Relaxed point defects in Mg4Se3S (R3m)

Each is one defect in a periodic cell, named by the atoms that it adds and removes. Nearby atoms may have rearranged, and its site needn't be the most stable one. Unless it was free, the lattice is the bulk crystal's, which may come from another functional.

P in place of one Se atom (Mg28PS7Se20, charge +1, atomic moments summing to 1 μB), relaxed in r2SCAN+rVV10:
56
Lattice="-10.3502 -3.5854 0 -8.2802 7.1708 0 -2.07 -1.1951 -13.5403" pbc="T T T"
Mg -14.468 -1.187 -13.517
Mg -10.332 -1.186 -13.501
Mg -6.206 -1.17 -13.505
Mg -2.092 -1.195 -13.503
Mg -12.388 2.388 -13.509
Mg -8.289 2.383 -13.506
Mg -16.557 2.387 -13.388
S -10.343 -3.591 -12.826
S -16.554 0.004 -12.824
S -12.403 0.003 -12.804
S -8.275 0.004 -12.783
S -4.143 0.022 -12.799
S -14.485 3.586 -12.838
S -10.338 3.595 -12.793
Mg -10.347 -3.594 -10.357
Mg -16.558 -0.002 -10.355
Mg -12.419 0.001 -10.355
Mg -4.142 0.012 -10.357
Mg -14.498 3.582 -10.365
Mg -10.344 3.586 -10.351
Mg -8.291 0.003 -10.335
Se -12.412 -2.392 -9.48
Se -8.282 -2.395 -9.469
Se -14.492 1.198 -9.471
Se -10.36 1.204 -9.455
Se -6.213 1.197 -9.467
Se -12.425 4.784 -9.501
Se -8.271 4.779 -9.463
Mg -12.425 -2.405 -6.917
Mg -8.32 -2.406 -6.907
Mg -14.515 1.175 -6.905
Mg -10.368 1.191 -6.899
Mg -6.22 1.18 -6.91
Mg -12.411 4.775 -6.95
Mg -8.288 4.754 -6.901
Se -14.498 -1.215 -6.022
Se -10.372 -1.192 -6.007
Se -6.216 -1.239 -6.034
Se -16.572 2.384 -5.987
Se -12.452 2.403 -6.013
Se -8.286 2.365 -6.003
Se -10.354 5.96 -6.024
Mg -10.376 -1.152 -3.457
Mg -6.134 -1.1 -3.512
Mg -8.235 2.339 -3.454
Mg -4.13 2.409 -3.472
Mg -12.272 2.453 -3.477
Mg -10.342 5.973 -3.47
Mg -16.755 2.351 -3.434
P -14.562 3.475 -2.706
Se -12.453 0.081 -2.551
Se -10.428 -3.52 -2.524
Se -8.239 -0.075 -2.539
Se -4.106 0.01 -2.539
Se -10.254 3.599 -2.535
Se -6.198 3.567 -2.533

P in place of one Se atom (Mg64PS16Se47, charge -1), relaxed in r2SCAN+rVV10:
128
Lattice="-16.5603 0 0 -8.2802 -14.3417 0 -8.2802 4.7806 13.5403" pbc="T T T"
Mg -18.628 -10.755 0.024
Mg -14.484 -10.752 0.027
Mg -22.771 -10.747 0.031
Mg -10.34 -10.745 0.031
Mg -20.702 -7.164 0.029
Mg -16.558 -7.164 0.027
Mg -12.41 -7.162 0.032
Mg -8.274 -7.142 0.049
Mg -18.636 -3.579 0.032
Mg -14.481 -3.58 0.031
Mg -10.325 -3.592 0.049
Mg -6.225 -3.592 0.049
Mg -16.557 0.004 0.028
Mg -12.415 -0.005 0.03
Mg -8.276 -0.002 0.029
Mg -4.139 -0.002 0.032
S -18.629 -13.141 0.749
S -20.694 -9.562 0.749
S -10.362 -5.981 0.745
S -6.186 -5.981 0.745
S -8.275 -2.366 0.745
S -22.767 -13.144 0.754
S -14.484 -13.138 0.751
S -10.346 -13.141 0.755
S -16.557 -9.557 0.752
S -12.417 -9.56 0.752
S -8.275 -9.551 0.759
S -18.623 -5.97 0.752
S -14.491 -5.972 0.752
S -16.558 -2.386 0.755
S -12.412 -2.391 0.758
S -4.141 -2.387 0.761
Mg -22.764 -13.143 3.202
Mg -18.625 -13.149 3.196
Mg -14.486 -13.145 3.199
Mg -10.344 -13.138 3.203
Mg -20.697 -9.554 3.197
Mg -16.556 -9.556 3.198
Mg -12.409 -9.552 3.199
Mg -8.272 -9.528 3.213
Mg -18.633 -5.966 3.2
Mg -14.482 -5.969 3.199
Mg -10.239 -5.91 3.231
Mg -6.308 -5.91 3.231
Mg -8.276 -2.506 3.231
Mg -16.558 -2.385 3.203
Mg -12.394 -2.403 3.213
Mg -4.162 -2.395 3.216
Se -24.833 -11.942 4.088
Se -20.694 -11.947 4.089
Se -16.558 -11.942 4.091
Se -12.416 -11.945 4.09
Se -22.744 -8.364 4.08
Se -18.621 -8.362 4.091
Se -14.49 -8.365 4.091
Se -10.36 -8.363 4.081
Se -20.685 -4.787 4.084
Se -16.557 -4.776 4.09
Se -12.426 -4.794 4.081
P -8.274 -4.776 4.07
Se -18.63 -1.189 4.089
Se -14.483 -1.194 4.088
Se -10.341 -1.176 4.079
Se -6.214 -1.171 4.083
Mg -8.276 -4.776 6.499
Mg -22.785 -8.345 6.638
Mg -10.33 -8.347 6.638
Mg -20.721 -4.767 6.642
Mg -12.396 -4.771 6.639
Mg -10.344 -1.216 6.637
Mg -6.213 -1.216 6.641
Mg -20.703 -11.951 6.654
Mg -16.56 -11.956 6.656
Mg -12.414 -11.951 6.656
Mg -24.838 -11.945 6.655
Mg -18.634 -8.359 6.656
Mg -14.484 -8.361 6.656
Mg -16.559 -4.773 6.656
Mg -18.63 -1.193 6.656
Mg -14.486 -1.194 6.655
Se -18.63 -10.754 7.545
Se -14.489 -10.755 7.545
Se -26.908 -10.749 7.543
Se -22.768 -10.747 7.542
Se -20.7 -7.165 7.544
Se -16.559 -7.168 7.546
Se -12.417 -7.168 7.542
Se -18.632 -3.584 7.546
Se -14.484 -3.586 7.543
Se -20.702 0 7.545
Se -16.557 0.004 7.546
Se -12.415 0 7.542
Se -8.28 -0.001 7.543
Se -24.838 -7.154 7.55
Se -22.779 -3.588 7.557
Se -10.337 -3.59 7.551
Mg -26.902 -10.755 10.109
Mg -22.771 -10.754 10.108
Mg -18.63 -10.753 10.111
Mg -14.485 -10.755 10.111
Mg -24.836 -7.166 10.094
Mg -20.7 -7.164 10.106
Mg -16.557 -7.164 10.112
Mg -12.414 -7.166 10.104
Mg -22.769 -3.582 10.101
Mg -18.626 -3.574 10.112
Mg -14.486 -3.576 10.109
Mg -10.346 -3.582 10.094
Mg -20.692 0.002 10.111
Mg -16.555 0.005 10.117
Mg -12.421 0.001 10.109
Mg -8.278 0 10.106
Se -28.976 -9.558 11
Se -24.836 -9.554 10.998
Se -20.698 -9.557 11.001
Se -16.557 -9.558 10.999
Se -26.906 -5.973 11
Se -22.768 -5.972 11.004
Se -18.627 -5.97 11.001
Se -14.486 -5.971 11
Se -24.839 -2.386 11.004
Se -20.699 -2.388 11.001
Se -16.555 -2.386 11.005
Se -12.413 -2.388 10.998
Se -22.767 1.197 11.001
Se -18.626 1.2 11.005
Se -14.485 1.2 11.004
Se -10.348 1.198 11.001

P in place of one Se atom (Mg64PS16Se47, atomic moments summing to 0.5 μB), relaxed in r2SCAN+rVV10:
128
Lattice="-16.5603 0 0 -8.2802 -14.3417 0 -8.2802 4.7806 13.5403" pbc="T T T"
Mg -20.706 -14.332 0.01
Mg -14.487 -10.758 0.04
Mg -22.777 -10.742 0.021
Mg -10.349 -10.743 0.026
Mg -20.701 -7.161 0.034
Mg -16.557 -7.176 0.02
Mg -12.424 -7.168 0.027
Mg -8.289 -7.147 0.042
Mg -18.622 -3.586 0.025
Mg -14.489 -3.582 0.024
Mg -16.56 0.008 0.023
Mg -8.279 0.001 0.028
Mg -4.134 0.005 0.025
Mg -18.639 -10.756 0.054
S -22.771 -13.133 0.747
S -10.347 -13.135 0.749
S -14.494 -5.975 0.748
S -10.369 -5.96 0.75
S -6.208 -5.947 0.749
S -16.556 -2.383 0.75
S -12.42 -2.377 0.746
S -8.271 -2.409 0.695
S -4.136 -2.389 0.744
S -18.634 -13.157 0.76
S -14.488 -13.153 0.756
S -20.713 -9.55 0.762
S -16.56 -9.563 0.76
S -12.42 -9.556 0.758
S -8.282 -9.544 0.752
S -18.621 -5.977 0.751
Mg -8.225 -2.487 3.113
Mg -18.616 -13.18 3.205
Mg -14.49 -13.174 3.2
Mg -22.78 -13.117 3.19
Mg -10.344 -13.123 3.193
Mg -16.564 -9.578 3.204
Mg -20.727 -9.526 3.208
Mg -12.418 -9.545 3.202
Mg -8.298 -9.505 3.196
Mg -18.615 -5.982 3.193
Mg -14.509 -5.974 3.19
Mg -10.397 -5.897 3.201
Mg -6.187 -5.833 3.193
Mg -16.552 -2.38 3.194
Mg -12.43 -2.386 3.191
Mg -4.101 -2.377 3.19
Se -16.553 -11.971 4.097
Se -24.841 -11.903 4.081
Se -20.693 -11.945 4.083
Se -12.428 -11.948 4.085
Se -18.63 -8.37 4.094
Se -14.499 -8.363 4.088
Se -22.798 -8.27 4.085
Se -10.37 -8.315 4.091
Se -16.565 -4.772 4.091
Se -12.476 -4.763 4.101
Se -20.652 -4.748 4.104
Se -10.298 -1.271 4.069
Se -18.61 -1.167 4.091
Se -14.486 -1.162 4.083
Se -6.207 -1.247 4.079
P -8.333 -4.855 4.179
Mg -24.842 -11.939 6.648
Mg -10.329 -1.226 6.649
Mg -20.694 -11.953 6.652
Mg -16.556 -11.954 6.66
Mg -12.422 -11.95 6.651
Mg -18.626 -8.362 6.659
Mg -14.49 -8.36 6.654
Mg -10.351 -8.354 6.654
Mg -22.776 -8.347 6.658
Mg -20.695 -4.777 6.669
Mg -16.558 -4.775 6.657
Mg -12.42 -4.77 6.663
Mg -8.271 -4.834 6.693
Mg -18.627 -1.192 6.655
Mg -14.489 -1.192 6.65
Mg -6.214 -1.216 6.654
Se -26.916 -10.75 7.532
Se -18.627 -10.755 7.543
Se -14.489 -10.752 7.541
Se -22.764 -10.749 7.522
Se -20.696 -7.172 7.547
Se -16.557 -7.166 7.544
Se -12.424 -7.163 7.541
Se -20.707 -0.003 7.528
Se -16.558 0.01 7.533
Se -12.401 -0.011 7.516
Se -8.276 -0.004 7.54
Se -24.845 -7.21 7.597
Se -22.765 -3.595 7.556
Se -18.624 -3.579 7.552
Se -14.493 -3.577 7.554
Se -10.343 -3.6 7.562
Mg -18.627 -10.755 10.109
Mg -14.491 -10.754 10.106
Mg -26.911 -10.75 10.098
Mg -22.767 -10.743 10.092
Mg -24.843 -7.174 10.148
Mg -20.7 -7.167 10.113
Mg -16.56 -7.164 10.11
Mg -12.42 -7.161 10.106
Mg -22.765 -3.589 10.116
Mg -18.627 -3.576 10.117
Mg -14.495 -3.574 10.118
Mg -10.351 -3.591 10.124
Mg -20.707 -0.004 10.096
Mg -16.56 0.004 10.099
Mg -12.404 -0.005 10.088
Mg -8.278 -0.005 10.107
Se -28.981 -9.554 10.986
Se -24.84 -9.572 11.007
Se -20.697 -9.559 10.998
Se -16.558 -9.556 10.996
Se -26.917 -5.978 11.028
Se -22.767 -5.976 11.016
Se -18.63 -5.969 10.999
Se -14.49 -5.968 10.996
Se -24.836 -2.395 10.998
Se -20.701 -2.387 11.002
Se -16.561 -2.376 11.012
Se -12.42 -2.386 11.006
Se -22.771 1.196 10.995
Se -18.637 1.197 10.973
Se -14.476 1.199 10.953
Se -10.345 1.195 10.997
Mg -18.646 1.194 13.536
Mg -14.469 1.2 13.511

N in place of one Se atom (Mg28NS7Se20, charge +1), loosely relaxed in r2SCAN+rVV10:
56
Lattice="-10.3502 -3.5854 0 -8.2802 7.1708 0 -2.07 -1.1951 -13.5403" pbc="T T T"
Mg -10.329 -1.163 -13.499
Mg -14.376 -1.056 -13.537
Mg -6.055 -1.012 -13.463
Mg -8.169 2.289 -13.521
Mg -12.115 2.451 -13.479
S -10.084 3.661 -12.877
S -8.233 -0.048 -12.762
S -12.34 0.091 -12.758
S -4.04 0.199 -12.85
S -10.392 -3.535 -12.742
S -16.509 -0.043 -12.747
S -13.471 4.153 -12.173
N -12.65 4.646 -10.616
Mg -4.246 -0.436 -10.5
Mg -10.779 3.713 -10.519
Mg -10.395 -3.664 -10.28
Mg -16.668 -0.072 -10.286
Mg -12.508 -0.117 -10.316
Mg -8.372 0.044 -10.311
Mg -14.367 3.657 -9.993
Se -12.584 -2.581 -9.497
Se -6.18 1.056 -9.475
Se -10.499 1.277 -9.513
Se -8.499 4.668 -9.485
Se -8.311 -2.39 -9.444
Se -14.562 1.179 -9.436
Mg -12.483 -2.4 -6.952
Mg -10.371 1.202 -6.959
Mg -8.377 -2.423 -6.89
Mg -14.553 1.127 -6.878
Mg -6.238 1.178 -6.92
Mg -8.334 4.713 -6.938
Mg -12.455 4.789 -6.196
Se -14.527 -1.248 -5.979
Se -10.423 -1.182 -6.048
Se -12.464 2.334 -5.974
Se -16.616 2.35 -6.048
Se -8.312 2.354 -6
Se -6.321 -1.196 -5.941
Se -10.324 5.998 -5.947
Mg -10.358 -1.18 -3.48
Mg -16.554 2.344 -3.501
Mg -12.397 2.331 -3.379
Mg -4.14 2.333 -3.419
Mg -8.293 2.424 -3.43
Mg -10.287 6.013 -3.358
Mg -6.282 -1.145 -3.343
Se -10.272 -3.557 -2.563
Se -14.485 3.58 -2.56
Se -4.137 -0.055 -2.478
Se -12.427 -0.032 -2.545
Se -8.336 0.047 -2.515
Se -10.37 3.616 -2.492
Se -6.183 3.566 -2.549
Mg -15.068 3.262 -0.141
Mg -10.38 -3.517 -0.003

N in place of one Se atom (Mg28NS7Se20, charge +3), relaxed in r2SCAN+rVV10:
56
Lattice="-10.3502 -3.5854 0 -8.2802 7.1708 0 -2.07 -1.1951 -13.5403" pbc="T T T"
Mg -8.382 2.358 -13.532
Mg -10.57 -1.233 -13.381
Mg -16.659 2.325 -13.406
Mg -6.273 -1.196 -13.061
S -10.487 -3.666 -12.774
S -8.395 -0.057 -12.834
S -12.592 0.033 -12.761
S -4.213 0.022 -12.84
S -14.555 3.578 -12.808
S -10.419 3.572 -12.807
S -16.718 -0.042 -12.705
Mg -8.424 -0.03 -10.364
Mg -4.147 -0.011 -10.381
Mg -10.463 3.527 -10.395
Mg -10.484 -3.709 -10.332
Mg -16.762 -0.083 -10.296
Mg -12.592 -0.053 -10.313
Mg -14.491 3.534 -10.348
Se -8.357 -2.461 -9.572
Se -10.474 1.15 -9.488
Se -12.48 -2.449 -9.365
Se -6.288 1.083 -9.436
Se -14.686 1.185 -9.438
Se -12.454 4.799 -9.384
Se -8.489 4.726 -8.987
Mg -10.894 4.736 -7.302
Mg -8.942 -2.741 -7.179
Mg -10.25 1.031 -6.951
Mg -14.104 1.652 -6.995
Mg -6.869 4.026 -6.966
Mg -5.931 0.978 -6.909
Mg -12.701 -2.544 -6.788
Se -14.6 -0.802 -6.245
Se -11.986 2.66 -6.074
Se -10.571 -1.31 -5.983
N -2.71 -0.849 -5.954
Se -8.061 1.998 -5.957
Se -16.292 2.535 -5.895
Se -4.523 -0.923 -5.518
Mg -10.31 5.966 -3.962
Mg -4.271 2.749 -3.697
Mg -12.353 2.47 -3.51
Mg -10.503 -1.198 -3.417
Mg -8.337 2.397 -3.415
Se -4.369 0.116 -3.327
Mg -16.636 2.464 -3.332
Se -10.529 -3.6 -2.658
Mg -6.453 -1.24 -2.702
Se -10.364 3.757 -2.65
Se -12.543 0.074 -2.596
Se -14.481 3.511 -2.45
Se -6.306 3.634 -2.545
Se -8.515 0.049 -2.422
Mg -10.404 3.594 -0.05
Mg -8.403 7.114 -0.064
Mg -12.566 0.046 -0.003

N in place of one Se atom (Mg28NS7Se20, charge +2, atomic moments summing to 0.6 μB), loosely relaxed in r2SCAN+rVV10:
56
Lattice="-10.3502 -3.5854 0 -8.2802 7.1708 0 -2.07 -1.1951 -13.5403" pbc="T T T"
Mg -10.344 -1.198 -13.529
Mg -6.141 -0.902 -13.51
Mg -12.046 2.331 -13.524
S -4.055 0.152 -12.851
S -10.116 3.671 -12.882
S -10.369 -3.557 -12.76
S -16.523 -0.056 -12.764
S -12.361 0.033 -12.759
S -8.288 -0.023 -12.759
S -13.359 4.208 -12.149
N -12.633 4.644 -10.69
Mg -4.256 -0.327 -10.473
Mg -10.68 3.656 -10.503
Mg -10.379 -3.674 -10.305
Mg -12.499 -0.147 -10.319
Mg -16.669 -0.05 -10.309
Mg -8.384 0.082 -10.313
Mg -14.401 3.657 -9.872
Se -12.562 -2.601 -9.488
Se -8.303 -2.36 -9.465
Se -6.192 1.085 -9.477
Se -14.538 1.188 -9.464
Se -10.521 1.27 -9.502
Se -8.49 4.675 -9.48
Mg -12.483 -2.408 -6.932
Mg -8.381 -2.413 -6.887
Mg -14.552 1.124 -6.883
Mg -10.37 1.206 -6.939
Mg -6.243 1.188 -6.909
Mg -8.337 4.714 -6.923
Se -10.425 -1.181 -6.064
Se -16.613 2.356 -6.084
Mg -12.443 4.793 -6.101
Se -14.528 -1.244 -5.993
Se -6.318 -1.193 -5.965
Se -12.469 2.333 -5.991
Se -8.314 2.358 -5.999
Se -10.312 6.001 -5.925
Mg -10.363 -1.191 -3.5
Mg -16.549 2.337 -3.542
Mg -6.309 -1.146 -3.365
Mg -12.407 2.296 -3.394
Mg -4.163 2.324 -3.437
Mg -8.31 2.426 -3.438
Mg -10.279 6.017 -3.341
Se -10.254 -3.562 -2.575
Se -12.441 -0.065 -2.558
Se -14.484 3.577 -2.61
Se -6.201 3.569 -2.56
Se -4.155 -0.068 -2.484
Se -8.353 0.048 -2.531
Se -10.396 3.611 -2.491
Mg -15.102 3.218 -0.22
Mg -10.351 -3.498 -0.037
Mg -12.335 0.112 -0.024
Mg -6.116 3.498 -0.006

N in place of one Se atom (Mg28NS7Se20, atomic moments summing to 0.6 μB), loosely relaxed in r2SCAN+rVV10:
56
Lattice="-10.3502 -3.5854 0 -8.2802 7.1708 0 -2.07 -1.1951 -13.5403" pbc="T T T"
Mg -12.421 -4.756 -13.53
Mg -14.501 -1.175 -13.524
Mg -10.332 -1.213 -13.528
Mg -6.219 -1.212 -13.538
Mg -12.412 2.405 -13.519
Mg -8.274 2.403 -13.508
S -10.288 -3.624 -12.874
S -14.54 3.548 -12.875
S -16.559 0.038 -12.819
S -12.402 0 -12.804
S -8.275 0.011 -12.784
S -4.155 0.014 -12.813
S -10.345 3.61 -12.781
Mg -10.321 -3.601 -10.407
Mg -16.555 0.034 -10.354
Mg -4.155 0.016 -10.358
Mg -14.53 3.569 -10.408
Mg -12.418 0.012 -10.345
Mg -8.288 0.031 -10.323
Mg -10.344 3.609 -10.325
Se -12.399 -2.396 -9.492
Se -8.284 -2.372 -9.465
Se -12.452 4.783 -9.492
Se -14.481 1.213 -9.419
Se -10.364 1.225 -9.41
Se -6.207 1.224 -9.43
Se -8.265 4.801 -9.416
Mg -12.426 -2.392 -6.907
Mg -8.302 -2.389 -6.888
Mg -12.434 4.776 -6.919
Mg -14.506 1.224 -6.832
Mg -10.4 1.242 -6.821
Mg -6.216 1.163 -6.843
Mg -8.24 4.805 -6.823
Se -14.494 -1.195 -5.989
Se -10.371 -1.167 -5.99
Se -6.213 -1.242 -5.956
Se -8.274 2.395 -5.969
Se -10.353 5.977 -6.008
Se -16.535 2.446 -5.869
Se -12.467 2.453 -5.874
Mg -6.172 -1.598 -3.41
Mg -10.394 -1.071 -3.416
Mg -8.231 2.382 -3.407
Mg -4.187 2.353 -3.415
Mg -10.281 5.971 -3.435
Mg -16.33 2.66 -3.26
Mg -12.669 2.682 -3.277
Se -10.316 -3.489 -2.554
Se -8.155 -0.095 -2.566
Se -4.181 -0.117 -2.576
Se -12.526 0.155 -2.552
N -14.516 3.554 -2.498
Se -10.358 3.568 -2.547
Se -6.182 3.713 -2.537
Mg -14.486 3.523 -0.322

N in place of one Se atom (Mg64NS16Se47, charge -1), relaxed in r2SCAN+rVV10:
128
Lattice="-16.5603 0 0 -8.2802 -14.3417 0 -8.2802 4.7806 13.5403" pbc="T T T"
Mg -22.779 -10.758 0.025
Mg -18.633 -10.759 0.015
Mg -14.488 -10.755 0.015
Mg -10.347 -10.754 0.024
Mg -16.564 -7.168 0.015
Mg -12.421 -7.162 0.003
Mg -4.148 -7.172 0.004
Mg -18.634 -3.581 0.024
Mg -14.491 -3.577 0.026
Mg -16.561 0.001 0.03
Mg -12.424 -0.003 0.024
Mg -8.276 -0.004 0.003
Mg -4.135 -0.003 0.024
S -18.626 -13.148 0.744
S -14.489 -13.144 0.745
S -20.701 -9.564 0.746
S -16.562 -9.561 0.744
S -12.423 -9.554 0.745
S -18.636 -5.979 0.745
S -14.495 -5.974 0.746
S -10.353 -5.97 0.73
S -6.215 -5.977 0.73
S -8.278 -2.392 0.73
S -22.774 -13.149 0.768
S -10.347 -13.146 0.767
S -8.282 -9.55 0.758
S -16.564 -2.387 0.767
S -12.413 -2.393 0.758
S -4.149 -2.394 0.758
Mg -22.802 -13.165 3.231
Mg -10.319 -13.161 3.23
Mg -18.637 -13.149 3.193
Mg -14.478 -13.144 3.194
Mg -20.707 -9.573 3.195
Mg -16.561 -9.561 3.191
Mg -12.415 -9.561 3.193
Mg -8.282 -9.61 3.229
Mg -18.633 -5.97 3.194
Mg -14.501 -5.963 3.195
Mg -10.355 -5.97 3.179
Mg -6.212 -5.978 3.179
Mg -16.565 -2.352 3.23
Mg -12.467 -2.362 3.228
Mg -8.278 -2.388 3.179
Mg -4.096 -2.364 3.228
Se -20.704 -11.959 4.089
Se -16.559 -11.952 4.08
Se -12.414 -11.949 4.088
Se -22.773 -8.371 4.085
Se -18.634 -8.368 4.08
Se -14.492 -8.363 4.08
Se -10.348 -8.363 4.084
Se -20.704 -4.777 4.084
Se -16.568 -4.773 4.088
Se -12.426 -4.775 4.084
Se -8.281 -4.78 4.077
Se -10.353 -1.198 4.083
Se -6.206 -1.193 4.083
Se -24.84 -11.981 4.193
Se -18.607 -1.176 4.193
Se -14.519 -1.181 4.193
Mg -8.281 -4.78 6.645
Mg -20.733 -11.98 6.671
Mg -16.557 -11.957 6.652
Mg -12.382 -11.965 6.67
Mg -22.79 -8.438 6.658
Mg -18.639 -8.366 6.652
Mg -14.487 -8.358 6.652
Mg -10.331 -8.426 6.657
Mg -20.658 -4.731 6.657
Mg -16.57 -4.739 6.67
Mg -12.475 -4.728 6.657
Mg -10.415 -1.183 6.656
Mg -6.14 -1.175 6.657
Mg -14.918 -0.951 6.838
Mg -18.206 -0.946 6.839
Mg -16.56 1.9 6.838
Se -26.831 -10.833 7.519
Se -22.846 -10.843 7.521
Se -18.64 -10.766 7.533
Se -14.479 -10.759 7.533
Se -24.838 -7.176 7.531
Se -20.719 -7.162 7.518
Se -16.565 -7.159 7.533
Se -12.405 -7.158 7.518
Se -22.768 -3.579 7.53
Se -10.359 -3.586 7.53
Se -18.605 -3.475 7.518
Se -14.528 -3.477 7.519
Se -20.59 -0.022 7.52
N -16.562 0.001 7.528
Se -12.529 -0.034 7.517
Se -8.28 -0.019 7.518
Mg -16.561 0.003 9.553
Mg -18.634 -10.761 10.103
Mg -14.485 -10.756 10.103
Mg -24.839 -7.182 10.095
Mg -20.7 -7.173 10.089
Mg -16.565 -7.166 10.103
Mg -12.425 -7.17 10.09
Mg -22.764 -3.578 10.095
Mg -18.606 -3.563 10.077
Mg -14.529 -3.566 10.079
Mg -10.361 -3.583 10.095
Mg -20.668 0.023 10.079
Mg -12.45 0.01 10.076
Mg -8.28 0.004 10.09
Mg -14.488 3.545 10.079
Mg -18.626 3.554 10.077
Se -16.567 -2.295 10.91
Se -14.567 1.144 10.911
Se -18.55 1.154 10.912
Se -28.971 -9.562 10.992
Se -24.835 -9.569 10.98
Se -20.707 -9.566 10.991
Se -16.561 -9.561 10.997
Se -26.909 -5.978 10.986
Se -22.771 -5.974 10.986
Se -18.636 -5.965 10.991
Se -14.493 -5.968 10.993
Se -24.844 -2.391 10.986
Se -20.699 -2.382 10.98
Se -12.43 -2.393 10.98
Se -22.765 1.192 10.993
Se -10.358 1.187 10.991
Mg -16.566 -2.372 13.485
Mg -18.617 1.192 13.485
Mg -14.503 1.186 13.485

Si in place of one S atom (Mg28S6Se21Si, charge +2), relaxed in r2SCAN+rVV10:
56
Lattice="-10.3502 -3.5854 0 -8.2802 7.1708 0 -2.07 -1.1951 -13.5403" pbc="T T T"
Mg -6.695 -0.635 -13.47
Mg -16.293 2.185 -13.481
S -8.832 0.564 -12.94
S -12.43 -0.145 -12.775
S -4.425 0.08 -12.779
S -10.314 3.859 -12.757
S -9.689 -3.338 -12.675
S -16.451 -0.067 -12.732
Si -7.613 -2.699 -12
Mg -8.431 0.148 -10.505
Mg -10.349 -3.675 -10.293
Mg -12.405 -0.159 -10.326
Mg -16.557 -0.125 -10.286
Mg -4.255 -0.087 -10.349
Mg -10.373 3.627 -10.307
Mg -14.435 3.197 -10.214
Se -8.246 -2.32 -9.611
Se -12.457 -2.561 -9.52
Se -6.316 1.081 -9.466
Se -10.458 1.224 -9.474
Se -12.526 4.687 -9.499
Se -8.24 4.724 -9.457
Se -14.47 0.915 -9.309
Mg -12.407 -2.484 -6.94
Mg -6.2 1.133 -6.896
Mg -10.331 1.171 -6.918
Mg -12.4 4.691 -6.914
Mg -8.223 4.746 -6.886
Mg -8.158 -2.42 -6.838
Mg -14.411 1.08 -6.744
Se -10.3 -1.262 -6.163
Se -14.455 -1.329 -5.973
Se -6.126 -1.238 -5.965
Se -16.489 2.367 -6.028
Se -8.254 2.356 -6.047
Se -10.33 5.893 -6.039
Se -12.361 2.347 -5.94
Mg -10.303 -1.184 -3.595
Mg -16.433 2.42 -3.466
Mg -8.223 2.416 -3.52
Mg -10.296 5.935 -3.505
Mg -6.11 -1.212 -3.398
Mg -4.084 2.312 -3.428
Mg -12.287 2.379 -3.386
Se -8.234 -0.003 -2.652
Se -10.287 -3.561 -2.646
Se -12.352 -0.04 -2.609
Se -6.14 3.62 -2.613
Se -14.354 3.575 -2.461
Se -4.06 -0.049 -2.379
Se -10.226 3.595 -2.395
Mg -0.917 -0.249 -0.377
Mg -12.394 -0.026 -0.081
Mg -8.335 -0.027 -0.132
Mg -9.259 3.033 -0.082
Mg -6.167 4.037 -0.112

Si in place of one S atom (Mg28S6Se21Si, charge +4), relaxed in r2SCAN+rVV10:
56
Lattice="-10.3502 -3.5854 0 -8.2802 7.1708 0 -2.07 -1.1951 -13.5403" pbc="T T T"
Mg -10.346 -1.265 -13.456
Mg -6.232 -0.623 -13.529
Mg -11.919 2.11 -13.533
Mg -14.436 -1.163 -13.45
Mg -2.131 -1.166 -13.447
Mg -8.289 2.397 -13.371
S -10.416 -3.598 -12.73
S -16.54 -0.076 -12.741
S -12.377 -0.059 -12.727
S -8.362 0.025 -12.731
S -4.123 0.059 -12.721
S -10.306 3.643 -12.72
Mg -10.389 -3.616 -10.267
Mg -16.582 -0.007 -10.273
Mg -12.359 -0.023 -10.262
Mg -8.277 0.022 -10.26
Mg -4.152 0.05 -10.249
Mg -10.336 3.573 -10.244
Mg -14.487 3.575 -9.642
Se -8.335 -2.375 -9.453
Se -14.471 1.12 -9.452
Se -12.418 -2.391 -9.416
Se -10.335 1.202 -9.418
Se -6.224 1.208 -9.428
Se -12.376 4.825 -9.423
Se -8.271 4.775 -9.434
Mg -12.404 -2.383 -6.881
Mg -8.359 -2.355 -6.882
Mg -14.475 1.075 -6.886
Mg -10.358 1.199 -6.881
Mg -6.276 1.196 -6.895
Mg -8.231 4.806 -6.902
Mg -12.371 4.819 -6.848
Se -6.23 -1.206 -6.053
Se -4.172 2.297 -5.955
Se -16.487 2.403 -6.025
Se -12.449 2.394 -6.049
Se -8.314 2.437 -5.975
Se -10.296 5.987 -5.996
Se -10.378 -1.165 -5.948
Mg -6.422 -1.101 -3.589
Mg -12.414 2.173 -3.585
Mg -16.674 2.296 -3.552
Mg -8.13 2.346 -3.512
Mg -4.174 2.55 -3.495
Mg -10.16 6.114 -3.538
Mg -10.351 -1.191 -3.436
Se -10.239 -3.558 -2.465
Se -4.156 -0.232 -2.457
Se -12.443 -0.078 -2.467
Se -8.342 0.073 -2.473
Se -14.312 3.689 -2.486
Se -10.553 3.712 -2.46
Se -6.215 3.607 -2.425
Si -12.44 4.774 -1.328
Mg -14.992 3.279 -0.019
